Relaxed surfaces of FeAl3Co4 (Im-3m)

Miller indices refer to the conventional cell with roughly a = 5.7 Å. A slab's termination, or an adsorbate's site, needn't be the most stable one. Unless it was free, the lattice is the bulk crystal's, which may come from another functional.

A (110) slab (9 Al, 12 Co and 3 Fe atoms, net moment 16.2 μB), relaxed in RPBE with the first 12 atoms held:
24
Lattice="4.9755 0 0 -1.6585 4.691 0 0 0 24.2962" pbc="T T F"
Al 0 0 5.694
Co 2.488 0 5.886
Co -0.829 2.345 5.886
Fe 1.659 2.345 5.852
Co 0.825 1.167 7.851
Al 3.322 1.169 7.861
Al -0.005 3.522 7.861
Co 2.492 3.524 7.851
Fe 0 0 9.882
Co 2.488 0 9.882
Co -0.829 2.345 9.882
Al 1.659 2.345 9.882
Co 0.825 1.167 11.905
Al 3.31 1.178 11.916
Al 0.007 3.513 11.916
Co 2.492 3.524 11.905
Al 0 0 13.934
Co 2.488 0 13.93
Co -0.829 2.345 13.93
Fe 1.659 2.345 13.968
Co 0.827 1.169 15.903
Co 2.49 3.522 15.903
Al 3.309 1.179 16.018
Al 0.008 3.512 16.018

A (110) slab with O added as an adsorbate (27 Al, 36 Co, 9 Fe and 1 O atoms, net moment 48.5 μB), relaxed in RPBE with the first 36 atoms held:
73
Lattice="-6.634 4.691 0 -1.6585 -9.3819 0 0 0 24.2962" pbc="T T F"
Al -1.65 -5.87 5.777
Al -4.984 -3.512 5.777
Al -3.309 -1.179 5.777
Al -6.642 1.179 5.777
Al -1.667 1.179 5.777
Al -4.967 3.512 5.777
Co -4.144 -5.86 5.889
Co -7.466 -3.522 5.889
Co -2.49 -3.522 5.889
Co -5.802 -1.169 5.889
Co -0.827 -1.169 5.889
Co -4.149 1.169 5.889
Fe -6.634 -2.345 7.822
Fe -1.659 -2.345 7.822
Fe -3.317 2.345 7.822
Co -2.488 -7.036 7.865
Co -5.805 -4.691 7.865
Al -3.317 -4.691 7.858
Co -0.829 -4.691 7.865
Co -4.146 -2.345 7.865
Al -4.976 0 7.858
Co -2.488 0 7.865
Al 0 0 7.858
Co -5.805 2.345 7.865
Co -4.146 -5.864 9.882
Al -1.659 -5.864 9.882
Co -7.463 -3.518 9.882
Al -4.976 -3.518 9.882
Co -2.488 -3.518 9.882
Co -5.805 -1.173 9.882
Al -3.317 -1.173 9.882
Co -0.829 -1.173 9.882
Al -6.634 1.173 9.882
Co -4.146 1.173 9.882
Al -1.659 1.173 9.882
Al -4.976 3.518 9.882
Fe -1.661 -9.377 11.925
Al -4.975 -7.035 11.914
Co -2.49 -7.036 11.911
Co -5.803 -4.694 11.912
Fe -3.318 -4.693 11.915
Co -0.836 -4.691 11.903
Al -6.637 -2.346 11.911
Co -4.147 -2.349 11.903
Al -1.659 -2.341 11.913
Fe -4.978 0.001 11.911
Co -2.489 0.004 11.908
Co -5.806 2.35 11.905
Al -1.665 -5.864 13.941
Co -7.467 -3.515 13.945
Al -4.981 -3.515 13.931
Co -2.496 -3.526 13.937
Co -5.803 -1.165 13.926
Al -3.334 -1.177 13.921
Al -6.634 1.171 13.915
Co -4.156 1.166 13.933
Al -1.657 1.172 13.945
Al -4.99 3.524 13.937
Co -4.14 -5.858 13.954
Co -0.833 -1.16 13.952
Co -2.519 -7.027 15.94
Co -5.767 -4.72 15.912
Co -0.83 -4.659 15.886
Co -4.169 -2.353 15.902
Fe -1.67 -2.337 15.943
Co -2.535 -0.032 15.889
Co -5.828 2.327 15.902
Fe -3.336 2.342 15.924
Fe -6.623 -2.293 15.985
Al -3.307 -4.681 16.075
Al -4.994 -0.012 16.074
Al -0.059 -0.086 16.168
O -7.845 -3.257 17.069

A (110) slab with O added as an adsorbate (27 Al, 36 Co, 9 Fe and 1 O atoms, net moment 48.8 μB), relaxed in RPBE with the first 36 atoms held:
73
Lattice="-6.634 4.691 0 -1.6585 -9.3819 0 0 0 24.2962" pbc="T T F"
Al -1.65 -5.87 5.777
Al -4.984 -3.512 5.777
Al -3.309 -1.179 5.777
Al -6.642 1.179 5.777
Al -1.667 1.179 5.777
Al -4.967 3.512 5.777
Co -4.144 -5.86 5.889
Co -7.466 -3.522 5.889
Co -2.49 -3.522 5.889
Co -5.802 -1.169 5.889
Co -0.827 -1.169 5.889
Co -4.149 1.169 5.889
Fe -6.634 -2.345 7.822
Fe -1.659 -2.345 7.822
Fe -3.317 2.345 7.822
Co -2.488 -7.036 7.865
Co -5.805 -4.691 7.865
Al -3.317 -4.691 7.858
Co -0.829 -4.691 7.865
Co -4.146 -2.345 7.865
Al -4.976 0 7.858
Co -2.488 0 7.865
Al 0 0 7.858
Co -5.805 2.345 7.865
Co -4.146 -5.864 9.882
Al -1.659 -5.864 9.882
Co -7.463 -3.518 9.882
Al -4.976 -3.518 9.882
Co -2.488 -3.518 9.882
Co -5.805 -1.173 9.882
Al -3.317 -1.173 9.882
Co -0.829 -1.173 9.882
Al -6.634 1.173 9.882
Co -4.146 1.173 9.882
Al -1.659 1.173 9.882
Al -4.976 3.518 9.882
Al -4.974 -7.035 11.918
Co -2.492 -7.036 11.916
Fe -8.291 -4.689 11.923
Co -5.803 -4.695 11.916
Fe -3.32 -4.695 11.918
Co -0.833 -4.692 11.902
Al -6.635 -2.347 11.906
Co -4.146 -2.35 11.902
Al -1.659 -2.346 11.91
Fe -4.972 0.005 11.907
Co -2.483 0.004 11.907
Co -5.803 2.351 11.907
Al -1.66 -5.868 13.939
Co -7.462 -3.516 13.926
Al -4.979 -3.521 13.939
Co -2.499 -3.534 13.94
Co -5.793 -1.157 13.911
Al -3.324 -1.176 13.913
Co -0.829 -1.172 13.945
Al -6.634 1.165 13.913
Co -4.15 1.168 13.937
Co -4.144 -5.86 13.973
Al -1.648 1.166 13.956
Al -4.985 3.526 13.956
Co -0.831 -4.68 15.891
Fe -1.665 -2.355 15.945
Fe -6.573 -2.259 15.946
Co -4.135 -2.343 15.891
Co -2.531 -0.034 15.893
Co -5.822 2.293 15.893
Fe -3.319 2.342 15.931
Co -2.448 -7.056 15.965
Co -5.837 -4.66 15.965
Al -3.321 -4.697 16.076
Al -4.989 -0.02 16.074
Al -0.11 -0.156 16.166
O -7.47 -3.528 17.008

A (110) slab with O added as an adsorbate (27 Al, 36 Co, 9 Fe and 1 O atoms, net moment 48.4 μB), relaxed in RPBE with the first 36 atoms held:
73
Lattice="-6.634 4.691 0 -1.6585 -9.3819 0 0 0 24.2962" pbc="T T F"
Al -3.317 -4.691 5.694
Al -4.976 0 5.694
Al 0 0 5.694
Co -2.488 -7.036 5.886
Co -5.805 -4.691 5.886
Co -0.829 -4.691 5.886
Fe -6.634 -2.345 5.852
Co -4.146 -2.345 5.886
Fe -1.659 -2.345 5.852
Co -2.488 0 5.886
Co -5.805 2.345 5.886
Fe -3.317 2.345 5.852
Co -4.142 -5.858 7.851
Al -1.664 -5.86 7.861
Co -7.468 -3.524 7.851
Al -4.97 -3.522 7.861
Co -2.492 -3.524 7.851
Co -5.8 -1.167 7.851
Al -3.322 -1.169 7.861
Co -0.825 -1.167 7.851
Al -6.629 1.169 7.861
Co -4.151 1.167 7.851
Al -1.653 1.169 7.861
Al -4.981 3.522 7.861
Co -2.488 -7.036 9.882
Co -5.805 -4.691 9.882
Fe -3.317 -4.691 9.882
Co -0.829 -4.691 9.882
Al -6.634 -2.345 9.882
Co -4.146 -2.345 9.882
Al -1.659 -2.345 9.882
Fe -4.976 0 9.882
Co -2.488 0 9.882
Fe 0 0 9.882
Co -5.805 2.345 9.882
Al -3.317 2.345 9.882
Al -3.325 -8.195 11.917
Co -4.147 -5.853 11.903
Al -1.655 -5.865 11.92
Co -7.468 -3.518 11.904
Al -4.983 -3.511 11.919
Co -2.493 -3.522 11.905
Co -5.8 -1.171 11.907
Al -3.314 -1.177 11.917
Co -0.831 -1.164 11.902
Al -6.645 1.178 11.917
Co -4.156 1.166 11.9
Al -4.976 3.512 11.917
Al -1.663 -9.366 13.921
Co -2.496 -7.021 13.945
Co -5.819 -4.693 13.924
Al -3.326 -4.686 13.939
Co -0.838 -4.683 13.937
Co -4.143 -2.346 13.939
Al -4.985 0.006 13.932
Co -2.492 0.013 13.924
Co -5.825 2.348 13.942
Fe -6.646 -2.334 13.979
Fe -1.661 -2.338 13.966
Fe -3.334 2.347 13.956
Co -4.195 -5.875 15.879
Co -7.494 -3.503 15.904
Co -2.548 -3.485 15.913
Co -5.757 -1.198 15.887
Co -0.826 -1.131 15.874
Co -4.175 1.176 15.903
Al -5.009 -3.527 15.996
Al -3.303 -1.153 16
Al -1.691 1.192 16.027
Al -4.992 3.52 16.027
Al -1.669 -5.877 16.088
Al -6.651 1.198 16.097
O -1.24 -4.416 17.115
